Relaxed structures from a DFT study of I on Ru's site in Ru (P63/mmc)

They can include metastable forms and reference structures, such as a clean host or a free molecule. Learned potentials proposed many of the starting structures, and made any amorphous part.

A periodic cell (IRu215), relaxed in r2SCAN:
216
Lattice="12.1703 -7.0265 0 0 -14.0531 0 0 0 -17.0541" pbc="T T T"
Ru 8.108 -17.173 -15.988
Ru 10.769 -17.115 -15.988
Ru 4.056 -14.833 -15.988
Ru 6.762 -14.834 -15.988
Ru 9.471 -14.838 -15.988
I 0 -12.492 -15.988
Ru 2.782 -12.48 -15.988
Ru 5.403 -12.494 -15.988
Ru 8.114 -12.492 -15.988
Ru 10.818 -12.491 -15.988
Ru 6.761 -10.15 -15.988
Ru 1.401 -10.088 -15.988
Ru 4.063 -10.146 -15.988
Ru 9.467 -10.143 -15.988
Ru 10.79 -7.88 -15.988
Ru 0 -7.808 -15.988
Ru 2.699 -7.811 -15.988
Ru 5.408 -7.807 -15.988
Ru 8.114 -7.807 -15.988
Ru 1.353 -5.465 -15.988
Ru 4.057 -5.465 -15.988
Ru 6.768 -5.468 -15.988
Ru 9.388 -5.453 -15.988
Ru 0 -3.13 -15.988
Ru 2.704 -3.116 -15.988
Ru 5.409 -3.124 -15.988
Ru 1.38 -0.854 -15.988
Ru 5.409 -15.614 -13.856
Ru 8.111 -15.613 -13.852
Ru 6.767 -13.273 -13.856
Ru 9.463 -13.267 -13.856
Ru 5.411 -10.929 -13.852
Ru 8.11 -10.935 -13.856
Ru 10.818 -10.933 -13.852
Ru 4.059 -8.587 -13.852
Ru 6.762 -8.588 -13.856
Ru 0 -6.246 -13.856
Ru 2.707 -6.24 -13.856
Ru 5.403 -6.246 -13.856
Ru 1.352 -3.906 -13.852
Ru 4.06 -3.909 -13.856
Ru 6.759 -3.902 -13.852
Ru 9.464 -17.956 -13.846
Ru 10.813 -15.606 -13.843
Ru 1.389 -13.294 -13.795
Ru 4.067 -13.272 -13.843
Ru 0 -10.888 -13.795
Ru 2.706 -10.929 -13.846
Ru 1.358 -8.579 -13.843
Ru 9.461 -8.597 -13.843
Ru 10.781 -6.267 -13.795
Ru 8.103 -6.246 -13.843
Ru 0 -1.563 -13.846
Ru 2.71 -1.571 -13.843
Ru 8.114 -17.176 -11.722
Ru 10.808 -17.169 -11.707
Ru 4.059 -14.835 -11.72
Ru 6.76 -14.834 -11.724
Ru 9.463 -14.829 -11.72
Ru 0 -12.492 -11.722
Ru 2.715 -12.487 -11.707
Ru 5.415 -12.492 -11.72
Ru 8.114 -12.492 -11.724
Ru 10.819 -12.493 -11.724
Ru 9.463 -10.154 -11.72
Ru 1.362 -10.142 -11.707
Ru 4.057 -10.149 -11.722
Ru 6.762 -10.148 -11.724
Ru 0 -7.805 -11.72
Ru 2.707 -7.802 -11.72
Ru 5.411 -7.807 -11.724
Ru 8.112 -7.808 -11.72
Ru 10.817 -7.819 -11.707
Ru 1.351 -5.466 -11.724
Ru 4.057 -5.465 -11.724
Ru 6.756 -5.465 -11.72
Ru 9.455 -5.46 -11.707
Ru 0 -3.123 -11.722
Ru 2.707 -3.128 -11.72
Ru 5.408 -3.121 -11.724
Ru 1.353 -0.793 -11.707
Ru 9.465 -17.956 -9.593
Ru 5.41 -15.615 -9.591
Ru 8.112 -15.614 -9.592
Ru 10.816 -15.611 -9.587
Ru 1.354 -13.273 -9.589
Ru 4.061 -13.272 -9.587
Ru 6.763 -13.273 -9.591
Ru 9.466 -13.271 -9.591
Ru 0 -10.929 -9.589
Ru 2.705 -10.93 -9.593
Ru 5.41 -10.929 -9.592
Ru 8.112 -10.931 -9.591
Ru 10.818 -10.931 -9.592
Ru 1.355 -8.584 -9.587
Ru 4.058 -8.588 -9.592
Ru 6.761 -8.588 -9.591
Ru 9.464 -8.592 -9.587
Ru 0 -6.245 -9.591
Ru 2.704 -6.244 -9.591
Ru 5.408 -6.247 -9.591
Ru 8.109 -6.246 -9.587
Ru 10.817 -6.247 -9.589
Ru 1.352 -3.905 -9.592
Ru 4.058 -3.904 -9.591
Ru 6.76 -3.903 -9.592
Ru 0 -1.562 -9.593
Ru 2.706 -1.565 -9.587
Ru 8.114 -17.176 -7.461
Ru 10.817 -17.175 -7.461
Ru 4.059 -14.835 -7.461
Ru 6.761 -14.835 -7.461
Ru 9.465 -14.833 -7.461
Ru 0 -12.492 -7.461
Ru 2.706 -12.491 -7.461
Ru 5.41 -12.492 -7.461
Ru 8.114 -12.492 -7.461
Ru 10.819 -12.491 -7.461
Ru 9.465 -10.15 -7.461
Ru 1.354 -10.148 -7.461
Ru 4.056 -10.15 -7.461
Ru 6.761 -10.149 -7.461
Ru 0 -7.805 -7.461
Ru 2.705 -7.806 -7.461
Ru 5.409 -7.808 -7.461
Ru 8.112 -7.808 -7.461
Ru 10.818 -7.809 -7.461
Ru 1.352 -5.465 -7.461
Ru 4.057 -5.465 -7.461
Ru 6.76 -5.465 -7.461
Ru 9.464 -5.464 -7.461
Ru 0 -3.122 -7.461
Ru 2.705 -3.124 -7.461
Ru 5.41 -3.122 -7.461
Ru 1.352 -0.783 -7.461
Ru 9.465 -17.956 -5.33
Ru 5.41 -15.615 -5.332
Ru 8.112 -15.614 -5.33
Ru 10.816 -15.611 -5.335
Ru 1.354 -13.273 -5.334
Ru 4.061 -13.272 -5.335
Ru 6.763 -13.273 -5.331
Ru 9.466 -13.271 -5.331
Ru 0 -10.929 -5.334
Ru 2.705 -10.93 -5.33
Ru 5.41 -10.929 -5.33
Ru 8.112 -10.931 -5.331
Ru 10.818 -10.931 -5.33
Ru 1.355 -8.584 -5.335
Ru 4.058 -8.588 -5.33
Ru 6.761 -8.588 -5.332
Ru 9.464 -8.592 -5.335
Ru 0 -6.245 -5.332
Ru 2.704 -6.244 -5.331
Ru 5.408 -6.247 -5.331
Ru 8.109 -6.246 -5.335
Ru 10.817 -6.247 -5.334
Ru 1.352 -3.905 -5.33
Ru 4.058 -3.904 -5.331
Ru 6.76 -3.903 -5.33
Ru 0 -1.562 -5.33
Ru 2.706 -1.565 -5.335
Ru 8.114 -17.176 -3.2
Ru 10.808 -17.169 -3.216
Ru 4.059 -14.835 -3.203
Ru 6.76 -14.834 -3.198
Ru 9.463 -14.829 -3.202
Ru 0 -12.492 -3.2
Ru 2.715 -12.487 -3.216
Ru 5.415 -12.492 -3.202
Ru 8.114 -12.492 -3.198
Ru 10.819 -12.493 -3.198
Ru 9.463 -10.154 -3.202
Ru 1.362 -10.142 -3.216
Ru 4.057 -10.149 -3.2
Ru 6.762 -10.148 -3.198
Ru 0 -7.805 -3.203
Ru 2.707 -7.802 -3.202
Ru 5.411 -7.807 -3.198
Ru 8.112 -7.808 -3.203
Ru 10.817 -7.819 -3.216
Ru 1.351 -5.466 -3.198
Ru 4.057 -5.465 -3.198
Ru 6.756 -5.465 -3.202
Ru 9.455 -5.46 -3.216
Ru 0 -3.123 -3.2
Ru 2.707 -3.128 -3.202
Ru 5.408 -3.121 -3.198
Ru 1.353 -0.793 -3.216
Ru 9.464 -17.956 -1.076
Ru 5.409 -15.614 -1.066
Ru 8.111 -15.613 -1.071
Ru 10.813 -15.606 -1.079
Ru 1.389 -13.294 -1.128
Ru 4.067 -13.272 -1.079
Ru 6.767 -13.273 -1.066
Ru 9.463 -13.267 -1.066
Ru 0 -10.888 -1.128
Ru 2.706 -10.929 -1.076
Ru 5.411 -10.929 -1.071
Ru 8.11 -10.935 -1.066
Ru 10.818 -10.933 -1.071
Ru 1.358 -8.579 -1.079
Ru 4.059 -8.587 -1.071
Ru 6.762 -8.588 -1.066
Ru 9.461 -8.597 -1.079
Ru 10.781 -6.267 -1.128
Ru 0 -6.246 -1.066
Ru 2.707 -6.24 -1.066
Ru 5.403 -6.246 -1.066
Ru 8.103 -6.246 -1.079
Ru 1.352 -3.906 -1.071
Ru 4.06 -3.909 -1.066
Ru 6.759 -3.902 -1.071
Ru 0 -1.563 -1.076
Ru 2.71 -1.571 -1.079
